Relaxed structures: amorphous SiO2/HfO2 with an oxide layer of 75% La and 25% Be

Each slab has the added oxide between SiO2 below and HfO2 above. Learned potentials melted, quenched and relaxed it. DFT then relaxed only its middle, for up to 12 steps.

A slab (Be2Hf24La6O107Si24), relaxed in r2SCAN:
163
Lattice="10.5 0 0 0 10.5 0 0 0 30" pbc="T T F"
O 4.485 0.013 5.34
O 4.401 7.62 5.402
O 4.502 2.638 5.886
Si 3.951 9.093 5.939
O 2.312 8.982 5.98
O 3.802 5.15 6.082
Si 5.057 1.201 6.337
O 6.688 1.162 6.502
O 2.048 3.235 6.714
Si 3.596 3.694 6.73
Si 4.222 6.594 6.683
O 0.42 6.954 7.117
Si 1.615 8.083 7.189
O 10.227 4.294 7.34
O 8.996 0.065 7.389
O 5.656 6.439 7.426
O 4.698 9.013 7.402
O 8.428 6.353 7.615
O 2.917 7.122 7.598
Si 7.608 0.792 7.818
Si 0.862 3.185 7.814
O 4.47 0.941 7.854
Si 9.959 5.845 7.856
O 0.477 1.61 7.997
O 0.916 9.347 7.99
Si 10.395 0.1 8.251
O 4.059 3.789 8.278
Si 6.963 6.134 8.318
O 6.933 4.547 8.608
Si 5.059 10.08 8.55
O 8.03 2.126 8.689
O 6.671 10.283 8.717
O 1.39 3.783 9.241
O 10.479 6.009 9.398
Si 7.132 3.196 9.524
O 7.077 7.186 9.541
O 5.632 2.487 9.69
Si 4.3 3.468 9.804
O 4.444 9.561 9.926
O 10.03 10.328 9.868
Si 0.364 4.658 10.216
O 9.485 3.889 10.383
O 3.271 2.51 10.601
O 4.657 4.686 10.751
O 1.757 0.455 10.936
O 7.343 3.251 11.139
Si 7.089 7.154 11.13
Si 0.462 10.018 11.174
O 1.01 8.486 11.318
Si 4.811 8.987 11.384
O 2.933 6.57 11.544
O 5.514 7.512 11.479
Be 8.522 4.157 11.553
Si 2.345 1.748 11.686
O 7.67 5.736 11.694
O 0.865 4.962 11.759
Be 4.103 5.634 11.81
O 7.97 8.146 12.101
O 5.833 10.018 12.08
La 5.683 1.936 12.215
Si 2.245 7.838 12.179
O 3.45 9.015 12.232
O 1.065 2.524 12.307
O 10.321 10.394 12.646
O 3.413 1.306 12.808
Si 0.404 3.883 12.927
O 9.252 4.089 13.048
O 4.488 5.29 13.333
O 7.552 1.113 13.409
Hf 7.247 9.639 13.548
Hf 8.215 6.42 13.578
O 1.987 7.773 13.766
Si 10.187 0.086 14.279
O 5.679 3.009 14.297
O 1.016 4.108 14.417
O 7.004 7.742 14.437
Si 5.388 4.573 14.466
O 9.836 6.866 14.456
La 3.08 10.225 14.511
O 6.973 5.143 14.632
O 10.17 1.647 14.717
O 8.904 9.671 14.749
O 5.768 10.188 14.924
La 2.441 5.908 15.013
La 8.039 2.747 15.083
O 0.795 9.765 15.165
O 2.46 1.67 15.435
O 4.674 5.012 15.867
Hf 10.144 8.096 16.031
O 4.019 8.289 16.075
Hf 1.011 2.658 16.223
La 6.152 6.852 16.401
Si 6.254 10.372 16.461
O 7.135 1.179 16.681
O 1.071 6.927 16.67
O 2.198 4.305 17.006
O 6.865 8.981 17.016
O 8.644 7.026 17.112
O 10.049 4.517 17.192
O 4.827 0.082 17.356
O 9.849 1.696 17.373
O 7.41 3.643 17.433
Si 3.915 9.177 17.389
O 9.805 9.292 17.754
O 2.428 9.625 17.846
O 1.868 1.851 17.927
La 3.884 3.041 18.22
Hf 8.529 5.018 18.337
Hf 1.075 5.487 18.265
Hf 8.046 1.843 18.539
Hf 0.561 0.474 18.598
O 4.555 8.403 18.683
Hf 8.222 8.46 18.658
O 6.869 6.543 18.818
O 2.29 6.83 19.047
O 7.429 10.339 18.98
O 9.939 6.045 19.526
O 6.068 2.006 19.581
O 8.854 3.441 19.656
O 4.265 5.058 19.665
Hf 2.551 8.633 19.669
O 9.475 0.954 19.832
O 1.283 4.072 19.847
O 0.728 9.222 19.947
Hf 5.646 10.449 19.941
Hf 5.186 6.768 20.021
O 1.288 1.237 20.439
O 3.706 2.66 20.528
O 3.682 10.359 20.55
O 6.273 8.658 20.63
O 8.88 8.159 20.664
Hf 10.416 2.699 20.953
O 3.619 7.733 21.196
Hf 2.696 4.382 21.314
Hf 5.365 2.731 21.639
Hf 10.172 6.289 21.597
Hf 10.046 9.812 21.584
O 6.156 6.34 21.686
O 6.226 0.678 21.759
O 1.682 6.048 21.904
Hf 2.585 0.957 22.139
O 9.775 4.382 22.185
Hf 7.447 8 22.22
O 9.733 1.214 22.282
O 1.833 2.885 22.311
O 4.467 4.509 22.413
O 1.3 10.012 22.443
O 7.255 3.089 22.477
O 0.213 7.923 22.691
Hf 2.304 8.081 22.694
O 8.389 9.68 22.838
O 8.511 6.422 22.927
O 4.301 1.7 22.963
Hf 8.023 1.338 23.397
Hf 5.109 6.222 23.436
O 3.421 9.814 23.395
Hf 5.341 10.265 23.376
O 5.907 8.293 23.547
Hf 8.147 4.465 23.611
O 3.354 6.954 23.938
O 6.493 5.224 24.41
O 8.746 2.809 24.516
O 6.581 0.646 24.567

A slab (Be2Hf24La6O107Si24), relaxed in r2SCAN:
163
Lattice="10.5 0 0 0 10.5 0 0 0 29" pbc="T T F"
O 0.985 2.749 5.193
O 1.237 5.369 5.319
O 4.037 5.784 5.391
O 2.299 7.861 5.545
O 2.121 0.061 5.567
O 10.129 0.573 5.568
O 9.185 4.072 5.776
Si 1.067 1.28 5.902
Si 0.334 4.105 5.89
O 6.572 4.59 5.879
Si 2.515 6.272 5.868
O 6.233 7.219 5.939
O 8.583 8.67 5.872
O 7.373 2.01 5.955
Si 5.492 5.781 6.205
Si 7.741 3.559 6.406
Si 1.964 9.177 6.442
O 6.373 9.893 6.412
Si 9.562 9.841 6.48
Si 7.108 8.425 6.571
Si 7.122 0.737 6.97
O 0.416 9.106 6.992
O 8.574 0.166 7.497
O 1.441 1.63 7.471
O 0.587 4.054 7.491
O 2.531 6.176 7.485
O 5.068 5.57 7.765
O 2.905 9.26 7.768
O 3.155 3.699 8.035
O 7.752 3.458 8.062
O 7.347 8.009 8.131
O 6.284 1.317 8.226
Si 1.657 3.068 8.207
Si 3.575 5.255 8.32
Si 6.988 2.477 9.14
Si 2.816 9.315 9.41
Si 7.86 8.281 9.632
O 1.354 2.818 9.763
O 4.329 8.949 9.832
O 8.604 9.662 9.774
O 2.538 0.34 9.934
O 10.457 0.696 9.911
O 3.871 5.475 9.916
O 8.787 7.038 10.02
O 8.085 1.798 10.079
O 5.828 3.092 10.084
O 1.822 8.332 10.265
Si 8.972 0.525 10.526
Si 1.329 1.293 10.455
O 6.688 5.668 10.635
O 6.691 8.456 10.737
O 9.31 4.695 10.976
Si 5.107 5.706 11.027
Si 8.284 5.899 11.069
Si 5.151 8.554 11.154
O 3.471 2.546 11.342
Si 4.994 2.969 11.491
La 0.963 4.413 11.676
O 4.725 7.105 11.729
Si 1.511 8.015 11.882
O 1.208 1.47 12.035
O 8.819 0.416 12.121
O 4.974 4.518 12.136
O 10.394 8.201 12.188
O 1.85 6.493 12.282
O 5.056 9.643 12.317
O 8.318 6.567 12.585
O 5.632 2.076 12.675
O 2.133 9.219 12.795
La 3.416 0.773 12.959
Si 9.4 7.526 13.356
O 10.464 3.954 13.537
La 6.938 10.222 13.509
La 0.12 10.497 13.718
O 8.742 8.862 13.984
O 10.29 6.803 14.481
O 1.956 1.535 14.664
La 5.56 3.894 14.751
O 9.438 1.796 14.854
Si 9.818 3.409 14.859
O 3.193 4.307 14.911
O 6.366 1.452 15.042
O 8.353 3.917 15.401
La 1.746 6.13 15.36
O 4.107 0.04 15.465
O 5.846 6.01 15.49
O 6.327 8.739 15.55
O 3.775 7.686 15.793
O 0.962 9.671 15.927
Hf 2.442 2.803 15.991
O 0.431 3.801 16.017
Si 5.407 7.464 15.971
Be 5.162 1.022 16.125
Hf 7.922 1.716 16.286
Hf 2.867 9.416 16.475
O 4.348 2.394 16.633
O 8.667 10.302 16.69
Be 7.908 4.343 16.861
O 6.744 3.343 17.052
O 6.158 0.678 17.425
O 1.497 7.729 17.452
O 5.644 7.639 17.638
Hf 10.378 9.058 17.573
Hf 7.126 9.266 17.572
O 1.858 5.074 17.723
O 8.757 7.859 17.673
O 1.614 2.315 17.76
O 9.163 2.345 17.758
O 8.826 5.017 17.871
Hf 0.148 3.772 18.205
O 2.91 10.177 18.261
Hf 5.451 2.614 18.578
O 5.182 4.593 18.8
O 0.132 10.489 18.893
Hf 1.72 6.501 19.12
Hf 8.985 6.489 19.232
Hf 1.983 1.106 19.273
Hf 5.335 6.421 19.297
O 7.782 9.98 19.264
Hf 8.861 1.11 19.371
O 0.144 5.224 19.607
O 0.088 7.754 19.617
O 3.689 2.207 19.663
O 7.143 2.313 19.702
O 3.561 7.23 19.677
O 0.168 2.397 19.816
O 7.15 7.172 19.765
O 1.888 1.094 21.407
O 5.397 1.098 21.405
O 8.899 1.097 21.401
O 1.886 6.346 21.409
O 5.396 6.351 21.405
O 8.893 6.35 21.411
O 1.891 3.618 21.607
O 5.394 3.622 21.597
O 8.892 3.625 21.599
O 1.901 8.871 21.604
O 5.401 8.874 21.595
O 8.903 8.872 21.604
Hf 0.14 2.504 21.89
Hf 3.644 2.507 21.892
Hf 7.145 2.506 21.886
Hf 0.15 7.755 21.897
Hf 3.65 7.758 21.89
Hf 7.15 7.757 21.891
Hf 1.892 5.09 22.992
Hf 5.395 5.091 22.986
Hf 8.892 5.09 22.992
Hf 1.901 10.34 22.992
Hf 5.403 10.34 22.987
Hf 8.903 10.343 22.988
O 0.144 1.129 23.362
O 3.647 1.131 23.36
O 7.154 1.131 23.356
O 0.138 3.938 23.419
O 3.646 3.942 23.417
O 7.142 3.941 23.415
O 0.144 6.379 23.369
O 3.642 6.381 23.358
O 7.141 6.383 23.364
O 0.155 9.187 23.424
O 3.656 9.19 23.419
O 7.15 9.19 23.417

A slab (Be2Hf24La6O107Si24), relaxed in r2SCAN:
163
Lattice="10.5 0 0 0 10.5 0 0 0 29" pbc="T T F"
O 5.09 1.649 5.336
O 3.092 10.142 5.318
O 2.459 2.173 5.351
O 7.808 2.2 5.601
O 2.63 7.328 5.625
Si 3.602 1.123 5.821
O 10.441 2.784 5.916
O 6.095 4.151 5.862
O 2.141 4.635 6.009
O 9.418 0.23 6.079
Si 6.279 2.517 6.053
O 0.182 6.115 6.071
Si 1.507 3.139 6.248
Si 3.26 8.761 6.169
Si 9.194 1.832 6.377
Si 1.749 6.162 6.401
O 4.846 8.746 6.392
O 8.343 5.433 6.508
O 9.32 8.074 6.636
O 6.265 6.781 6.808
Si 6.777 5.261 6.853
O 7.219 9.412 6.931
Si 9.443 6.507 7.007
Si 8.832 9.543 7.032
Si 6.088 8.315 7.298
O 3.617 1.126 7.452
O 2.619 8.9 7.646
O 6.202 2.205 7.652
O 1.699 2.822 7.843
O 8.988 1.961 8.002
O 1.749 6.509 8.009
O 6.53 4.688 8.353
Si 3.077 2.262 8.479
O 9.324 9.931 8.53
O 4.138 3.494 8.579
O 9.465 6.393 8.639
Si 5.746 3.326 8.73
Si 2.61 7.685 8.721
O 5.972 8.357 8.931
O 3.969 6.852 9.035
Si 9.115 0.895 9.272
O 9.838 3.775 9.576
Si 9.979 5.266 9.699
Si 5.211 7.375 9.933
O 2.884 1.667 9.958
O 2.217 8.368 10.153
O 10.36 0.802 10.349
O 7.82 0.996 10.336
O 6.098 3.334 10.294
O 6.047 6.16 10.516
O 0.36 5.997 10.754
Si 6.468 4.725 11.131
O 4.722 8.346 11.124
Si 2.819 1.359 11.519
Si 3.179 8.719 11.461
O 7.936 4.762 11.698
O 3.072 10.305 11.766
Si 10.478 0.955 11.953
Si 7.656 1.174 11.961
O 1.368 1.828 12.169
O 3.847 2.259 12.403
O 5.341 4.523 12.355
O 9.128 1.732 12.484
O 6.576 2.234 12.598
La 0.554 6.988 12.715
O 2.785 7.791 12.675
O 7.269 10.315 12.735
Si 5.178 3.008 12.947
O 0.161 10.128 12.873
La 8.1 4.253 13.992
O 1.686 5.314 14.085
O 9.259 6.251 14.145
La 4.487 6.758 14.234
O 5.198 9.312 14.172
Si 6.737 9.746 14.191
La 1.796 3.083 14.512
O 5.058 3.25 14.509
Si 0.585 9.884 14.539
O 0.752 8.294 14.645
O 7.752 8.575 14.64
O 6.748 6.063 14.73
Be 7.982 7.025 14.702
O 1.892 0.314 14.827
O 10.137 3.442 15.276
O 6.937 0.225 15.517
O 9.847 10.323 15.491
O 3.441 8.047 15.735
O 7.407 3.003 16.043
La 0.328 6.154 15.972
La 3.881 10.315 16.055
O 3.204 2.622 16.264
O 4.039 5.512 16.291
Hf 5.113 3.72 16.518
Be 7.027 1.509 16.552
O 8.938 7.491 16.577
Hf 8.445 9.531 16.654
Hf 9.251 2.905 17.028
O 5.624 1.675 17.272
O 8.319 1.074 17.51
O 9.17 4.909 17.463
Hf 3.233 7.111 17.465
O 0.587 1.65 17.64
O 1.332 7.697 17.618
O 1.295 4.557 17.676
O 6.385 5 17.677
O 6.857 8.304 17.759
Hf 7.876 6.461 17.969
O 4.091 8.903 18.052
Hf 2.329 2.723 18.163
O 4.156 3.717 18.435
O 9.446 9.552 18.506
O 3.423 1.166 18.831
O 9.447 2.969 19.127
O 4.249 6.596 19.144
Hf 10.11 0.933 19.218
Hf 5.295 1.439 19.295
Hf 0.07 4.803 19.307
O 9.382 6.662 19.28
Hf 0.312 8.188 19.316
Hf 5.536 8.336 19.287
Hf 5.383 4.918 19.434
O 6.698 6.58 19.81
O 1.042 10.081 19.836
O 6.211 10.193 19.779
O 6.329 3.092 19.881
O 1.42 3.216 19.891
O 1.314 6.463 19.902
O 0.039 1.338 21.477
O 5.288 1.333 21.489
O 0.034 4.834 21.478
O 5.284 4.828 21.491
O 0.036 8.336 21.479
O 5.285 8.324 21.491
O 2.568 1.333 21.673
O 7.817 1.331 21.683
O 2.564 4.837 21.675
O 7.811 4.828 21.691
O 2.566 8.336 21.675
O 7.814 8.33 21.686
Hf 1.45 3.084 21.957
Hf 6.7 3.078 21.978
Hf 1.449 6.585 21.959
Hf 6.7 6.579 21.977
Hf 1.451 10.085 21.959
Hf 6.703 10.08 21.973
Hf 4.034 1.331 23.07
Hf 9.292 1.332 23.068
Hf 4.033 4.832 23.072
Hf 9.291 4.829 23.07
Hf 4.033 8.332 23.072
Hf 9.29 8.331 23.069
O 0.087 3.084 23.435
O 5.33 3.079 23.45
O 0.086 6.583 23.436
O 0.085 10.087 23.434
O 5.329 10.081 23.44
O 2.887 3.084 23.486
O 8.144 3.078 23.503
O 2.887 6.586 23.491
O 5.33 6.577 23.45
O 8.145 6.583 23.499
O 2.886 10.083 23.494
O 8.143 10.083 23.499

A slab (Be2Hf24La6O107Si24), relaxed in r2SCAN:
163
Lattice="10.5 0 0 0 10.5 0 0 0 29" pbc="T T F"
O 4.387 8.602 5.269
O 2.157 7.042 5.409
O 7.006 9.18 5.434
O 1.742 9.541 5.487
O 4.971 0.527 5.679
O 9.665 8.575 5.697
Si 2.89 8.423 5.845
Si 5.517 9.542 5.986
O 5.868 2.868 6.124
O 2.182 4.626 6.149
O 10.315 5.756 6.089
O 10.125 0.453 6.217
O 7.888 6.806 6.193
O 8.047 4.34 6.293
Si 8.16 8.385 6.268
Si 0.329 9.527 6.307
O 3.144 2.26 6.432
Si 1.388 6 6.386
Si 4.702 1.822 6.591
O 0.4 2.81 6.607
Si 8.85 5.644 6.758
Si 1.938 3.24 6.912
Si 7.188 3.207 7.016
Si 9.874 1.693 7.189
O 8.286 2.009 7.171
O 3.113 8.473 7.462
O 5.635 9.435 7.599
O 0.643 9.047 7.845
O 1.496 6.551 7.918
O 8.072 8.752 7.862
O 4.987 1.571 8.183
O 8.966 5.626 8.381
Si 1.843 8.073 8.386
O 1.97 3.516 8.497
O 6.578 3.609 8.485
O 10.328 1.296 8.674
Si 6.776 9.222 8.726
Si 5.451 2.7 9.244
O 7.304 0.021 9.597
O 4.16 3.397 9.87
Si 9.294 5.085 9.868
O 6.178 8.247 9.904
O 2.112 8.302 9.919
Si 2.555 3.541 9.984
O 9.745 3.462 9.984
Si 0.062 2.031 10.121
O 0.037 6.054 10.262
O 6.178 2.104 10.577
O 1.62 2.35 10.623
O 2.377 4.941 10.741
O 8.066 5.241 10.859
Si 6.795 0.653 11.001
O 10.044 0.961 11.212
Si 1.124 5.731 11.391
Si 5.585 8.55 11.399
Si 2.432 8.386 11.509
O 4.052 7.985 11.585
O 5.641 10.185 11.577
O 1.644 7.073 12.13
O 7.799 1.145 12.203
La 7.253 3.754 12.241
O 2.081 9.748 12.195
O 0.407 4.705 12.393
O 5.144 5.038 12.534
Si 9.378 0.591 12.675
O 6.252 7.91 12.709
O 3.977 2.639 13.213
O 9.062 9.641 13.254
Hf 4.736 6.809 13.644
La 2.402 1.013 13.735
Si 4.678 3.958 13.724
O 10.294 1.388 13.753
Si 10.114 4.774 13.799
O 8.903 3.686 13.916
O 9.446 6.178 14.118
O 3.232 7.819 14.308
O 6.138 3.754 14.419
O 3.75 4.997 14.587
O 0.691 4.192 14.848
La 10.409 8.268 14.821
O 4.449 10.024 14.982
La 6.819 9.447 15.153
O 1.803 9.737 15.231
O 5.729 7.069 15.267
Si 3.242 9.022 15.431
Hf 10.079 2.393 15.645
La 7.515 5.284 15.678
O 1.664 1.999 15.768
O 1.395 6.758 15.883
O 8.352 7.874 15.921
O 8.366 1.255 15.999
Hf 2.224 5.034 15.961
O 9.027 3.801 16.775
O 3.374 8.492 16.98
O 6.441 9.022 17.449
O 1.277 4.19 17.458
O 3.292 6.05 17.509
O 10.413 8.669 17.45
O 3.703 3.232 17.618
O 6.464 3.746 17.576
O 10.404 1.824 17.654
O 10.189 6.25 17.714
O 6.78 6.44 17.69
Hf 1.978 2.154 17.787
Hf 7.916 2.235 17.771
Hf 4.977 7.491 17.91
Hf 1.467 7.334 17.951
Hf 8.613 7.499 17.979
O 5.937 1.343 18.211
Be 5.183 2.783 18.197
O 2.409 0.509 18.786
O 8.255 0.705 19.011
Hf 10.264 4.669 18.998
La 10.399 10.365 18.997
Hf 3.233 4.708 19.142
Hf 6.577 10.134 19.118
Hf 6.718 4.956 19.219
O 1.498 5.906 19.427
O 8.527 5.906 19.388
O 4.926 6.029 19.367
O 8.49 3.388 19.481
O 1.762 8.646 19.539
O 8.315 8.707 19.523
O 4.873 8.803 19.498
O 1.556 3.24 19.616
Be 2.871 9.797 19.645
O 5.02 3.47 19.653
O 3.226 4.555 21.24
O 6.728 4.551 21.24
O 10.225 4.554 21.239
O 3.232 9.8 21.235
O 6.727 9.803 21.238
O 10.233 9.805 21.235
O 3.229 2.027 21.426
O 6.724 2.026 21.431
O 10.226 2.029 21.433
O 3.226 7.275 21.436
O 6.731 7.273 21.428
O 10.223 7.277 21.434
Hf 1.477 3.144 21.719
Hf 4.976 3.146 21.721
Hf 8.475 3.144 21.721
Hf 1.476 8.391 21.718
Hf 4.979 8.392 21.72
Hf 8.476 8.394 21.719
Hf 3.229 0.556 22.817
Hf 6.725 0.558 22.822
Hf 10.228 0.556 22.819
Hf 3.224 5.806 22.826
Hf 6.727 5.808 22.823
Hf 10.222 5.806 22.824
O 1.48 1.702 23.242
O 4.974 1.707 23.249
O 8.474 1.706 23.248
O 1.474 4.51 23.195
O 4.973 4.514 23.196
O 8.474 4.514 23.195
O 1.47 6.952 23.248
O 4.979 6.955 23.247
O 1.481 9.76 23.19
O 4.98 9.763 23.192
O 8.48 9.767 23.187
O 8.472 6.958 23.254

A slab (Be2Hf24La6O107Si24), relaxed in r2SCAN:
163
Lattice="10.5 0 0 0 10.5 0 0 0 29" pbc="T T F"
O 2.104 0.169 5.348
O 1.002 2.716 5.285
O 2.278 7.878 5.307
O 9.487 4.816 5.403
O 1.642 5.239 5.414
O 3.65 2.209 5.55
O 10.461 9.365 5.61
Si 0.465 4.179 5.827
Si 2.14 1.703 5.9
Si 1.547 9.244 5.889
O 4.192 6.049 5.992
Si 2.596 6.413 6.012
O 9.032 7.354 5.993
O 7.857 9.764 5.956
O 5.622 3.816 6.149
O 6.905 5.936 6.051
O 6.033 1.217 6.322
Si 8.516 5.862 6.264
Si 9.152 8.893 6.421
Si 4.952 2.414 6.498
Si 5.515 5.344 6.665
Si 6.982 0.121 7.024
O 0.287 3.91 7.418
O 2.01 1.713 7.536
O 1.738 9.137 7.492
O 2.138 6.531 7.567
O 8.753 5.523 7.828
O 6.092 9.52 7.854
O 8.085 0.843 8.008
O 4.447 2.524 8.049
O 9.304 9.105 8.057
O 5.449 5.414 8.301
O 3.814 0.083 8.416
Si 2.284 7.912 8.389
Si 9.769 4.477 8.518
Si 3.244 1.565 8.578
O 3.886 8.082 8.638
Si 4.805 9.402 8.825
Si 8.868 10.346 9.08
O 8.886 3.403 9.347
O 0.324 5.076 9.616
O 1.373 8.088 9.717
Si 5.863 5.718 9.826
O 10.308 10.438 9.82
O 6.732 7.047 9.969
O 2.939 1.941 10.103
O 7.779 10.439 10.34
O 5.133 9.473 10.393
O 4.425 5.699 10.573
Si 0.499 9.138 10.631
O 6.942 4.651 10.655
Si 8.278 3.715 10.82
Si 0.629 4.653 11.149
O 9.765 8.304 11.361
O 8.02 2.326 11.547
Si 2.806 2.606 11.572
O 1.262 3.206 11.555
Si 7.362 0.827 11.659
O 9.478 4.604 11.658
O 1.766 5.709 11.651
O 3.414 7.736 11.666
Si 4.716 8.688 11.716
Si 3.375 6.099 11.768
La 7.968 7.006 11.825
O 1.29 9.817 11.835
O 5.756 1.136 11.895
O 3.896 3.671 12.006
O 5.952 7.911 12.415
O 3.077 1.463 12.741
O 4.308 9.735 12.907
O 7.936 0.122 12.989
Si 4.596 0.836 13.025
Be 4.737 4.402 13.106
O 4.007 5.791 13.231
La 10.329 9.858 13.533
O 6.039 4.192 13.855
O 10.169 1.374 14.442
O 5.062 1.188 14.509
La 4.873 7.762 14.567
O 7.836 6.542 14.804
Be 9.813 2.747 14.997
O 1.614 9.644 15.094
La 7.289 0.879 15.173
O 6.657 9.104 15.265
O 8.395 3.209 15.431
La 2.022 1.741 15.477
Hf 6.962 4.737 15.476
O 2.561 7.064 15.601
O 0.497 3.414 15.699
O 5.289 6.013 16.014
O 9.169 9.438 16.005
Si 2.256 8.583 16.112
O 3.52 3.553 16.276
Hf 7.838 7.89 16.306
O 3.786 9.103 16.41
Hf 3.477 5.617 16.836
O 6.223 3.664 17.087
O 7.924 5.561 17.42
O 1.257 8.547 17.432
O 3.368 1.016 17.482
O 0.647 1.026 17.602
La 10.003 4.09 17.628
O 6.007 1.024 17.662
O 1.696 4.934 17.706
O 6.286 8.427 17.677
Hf 4.558 2.712 17.774
Hf 10.07 9.798 17.825
Hf 4.745 9.887 18.006
O 8.935 7.989 18.188
O 3.392 7.074 18.364
O 4.355 4.721 18.546
Hf 6.725 4.672 18.847
O 8.25 3.111 18.927
O 8.505 10.43 18.881
Hf 1.986 1.079 19.171
Hf 7.261 1.414 19.312
Hf 2.033 8.048 19.32
Hf 7.334 8.304 19.346
O 3.256 9.821 19.347
O 3.267 2.638 19.391
Hf 2.393 4.488 19.47
O 5.85 2.887 19.725
O 0.846 3.047 19.693
O 6.423 6.51 19.73
O 0.687 9.841 19.703
O 1.04 6.372 19.846
O 6.035 9.936 19.779
O 1.979 1.198 21.424
O 7.226 1.194 21.412
O 1.982 4.695 21.431
O 7.229 4.701 21.415
O 1.979 8.191 21.424
O 7.227 8.192 21.419
O 4.699 1.186 21.612
O 9.955 1.196 21.614
O 4.705 4.689 21.621
O 9.956 4.693 21.618
O 4.703 8.187 21.618
O 9.954 8.194 21.612
Hf 0.573 2.944 21.912
Hf 5.816 2.938 21.896
Hf 0.573 6.444 21.909
Hf 5.821 6.439 21.906
Hf 0.57 9.943 21.904
Hf 5.817 9.939 21.901
Hf 3.235 1.185 23.009
Hf 8.482 1.193 22.998
Hf 3.238 4.686 23.014
Hf 8.482 4.693 23.001
Hf 3.235 8.185 23.009
Hf 8.485 8.193 23.001
O 1.943 2.938 23.387
O 4.387 2.933 23.431
O 7.19 2.945 23.363
O 9.63 2.942 23.433
O 1.943 6.445 23.386
O 4.386 6.435 23.436
O 7.192 6.444 23.38
O 9.632 6.445 23.427
O 1.943 9.943 23.375
O 4.386 9.935 23.434
O 7.191 9.949 23.37
O 9.632 9.943 23.427

A slab (Be2Hf24La6O107Si24), relaxed in r2SCAN:
163
Lattice="10.5 0 0 0 10.5 0 0 0 29" pbc="T T F"
O 3.56 4.599 5.176
O 1.228 3.155 5.379
O 6.222 5.467 5.431
O 5.62 2.829 5.503
O 1.014 5.761 5.529
O 0.452 0.403 5.774
Si 5.069 4.354 5.823
Si 2.032 4.522 5.828
O 8.871 6.285 5.844
O 6.392 0.08 5.887
O 6.923 8.059 5.952
O 0.21 8.219 6.034
Si 7.275 6.494 6.185
Si 0.953 1.858 6.34
Si 10.4 6.647 6.331
Si 6.131 1.59 6.455
Si 10.399 9.663 6.707
Si 7.186 9.444 6.766
O 2.431 1.623 6.95
O 8.786 9.761 6.877
O 7.603 1.926 7.014
O 10.278 2.245 7.394
O 4.848 4.446 7.43
O 2.263 4.556 7.44
O 5.017 1.381 7.608
O 8.531 4.134 7.77
O 7.056 6.276 7.777
Si 8.781 2.547 7.902
O 0.083 6.417 7.941
Si 3.51 1.493 8.142
O 0.661 9.747 8.152
O 6.623 9.384 8.302
Si 3.548 4.322 8.399
Si 7.683 5.137 8.708
O 3.064 0.186 8.951
O 3.448 2.837 9.046
O 8.53 2.017 9.401
Si 1.621 9.992 9.432
O 6.548 4.381 9.547
O 3.553 5.427 9.544
Si 10.373 5.977 9.51
O 8.768 5.772 9.706
O 0.684 4.642 9.941
Si 6.419 9.324 9.907
O 2.249 8.635 10.068
O 4.853 9.108 10.121
O 6.707 0.343 10.481
O 0.883 0.504 10.45
O 0.172 7.069 10.694
O 7.226 8.121 10.669
Si 7.843 1.494 10.773
Si 3.603 8.597 11.009
Si 6.421 4.253 11.16
Si 3.692 5.518 11.165
La 3.857 1.594 11.494
O 6.993 2.744 11.479
Si 0.966 4.049 11.49
O 4.824 4.339 11.472
O 4.022 7.084 11.459
O 8.975 0.748 11.642
O 10.296 2.832 11.613
O 2.168 2.912 11.566
Si 0.069 1.228 11.739
O 7.111 5.544 11.816
O 2.328 5.246 11.952
Si 7.329 7.165 12.011
O 3.368 9.703 12.155
Si 10.425 6.76 12.287
O 0.05 5.126 12.55
O 8.868 7.237 12.631
O 0.758 0.676 13.067
O 6.377 7.664 13.181
O 0.872 7.531 13.342
O 4.5 1.95 13.477
O 4.662 5.568 14
Be 5.117 7.127 14.067
La 2.013 9.58 14.124
La 2.202 5.543 14.451
O 3.667 7.934 14.481
Si 4.812 2.281 15.008
O 6.202 3.119 15.242
La 8.214 7.588 15.253
O 1.118 3.612 15.502
O 3.724 3.407 15.605
O 5.81 7.215 15.585
O 4.703 0.896 15.813
Hf 5.41 4.999 15.762
O 8.282 9.593 15.818
La 9.365 3.82 15.915
O 10.415 6.063 15.994
Be 2.306 3.017 16.233
O 7.436 5.36 16.322
Hf 4.131 8.061 16.438
O 3.585 5.989 16.457
O 2.779 9.659 16.454
La 7.127 0.534 17.067
O 2.341 2.124 17.531
O 8.709 2.274 17.506
O 5.244 9.499 17.497
Hf 3.741 0.571 17.703
O 5.354 4.637 17.91
O 8.81 7.317 17.904
O 2.017 7.362 17.935
Hf 0.201 6.201 17.956
O 5.33 1.777 18.056
O 5.31 7.083 18.168
O 9.301 4.741 18.326
O 1.627 4.765 18.414
Hf 7.216 5.821 18.352
Hf 3.545 5.767 18.535
O 0.135 9.591 19.208
O 7.281 9.623 19.159
O 3.535 9.661 19.289
Hf 2.019 2.989 19.425
Hf 8.788 2.986 19.392
Hf 5.493 8.627 19.419
Hf 5.438 3.122 19.464
Hf 1.835 8.593 19.53
Hf 8.948 8.566 19.507
O 7.165 4.339 19.642
O 3.686 4.245 19.794
O 3.57 1.756 19.909
O 0.158 2.261 19.881
O 0.146 7.099 19.912
O 7.18 1.869 19.954
O 3.567 7.149 20.009
O 7.157 7.17 19.954
O 1.887 3.061 21.59
O 5.389 3.065 21.587
O 8.881 3.067 21.591
O 1.903 8.31 21.583
O 5.396 8.314 21.583
O 8.889 8.315 21.59
O 1.892 0.535 21.779
O 5.396 0.538 21.778
O 8.894 0.537 21.781
O 1.895 5.783 21.783
O 5.395 5.785 21.785
O 8.895 5.789 21.793
Hf 0.142 1.651 22.072
Hf 3.643 1.652 22.068
Hf 7.143 1.657 22.07
Hf 0.147 6.899 22.073
Hf 3.647 6.901 22.069
Hf 7.144 6.904 22.075
Hf 1.893 4.315 23.175
Hf 5.392 4.315 23.175
Hf 8.891 4.316 23.18
Hf 1.897 9.563 23.168
Hf 5.396 9.566 23.168
Hf 8.894 9.568 23.173
O 0.137 3.019 23.546
O 3.642 3.021 23.542
O 7.136 3.023 23.548
O 0.152 8.269 23.54
O 3.651 8.272 23.541
O 7.141 8.274 23.547
O 0.145 0.21 23.599
O 3.644 0.214 23.593
O 7.146 0.217 23.596
O 0.147 5.461 23.605
O 3.641 5.465 23.601
O 7.142 5.466 23.605
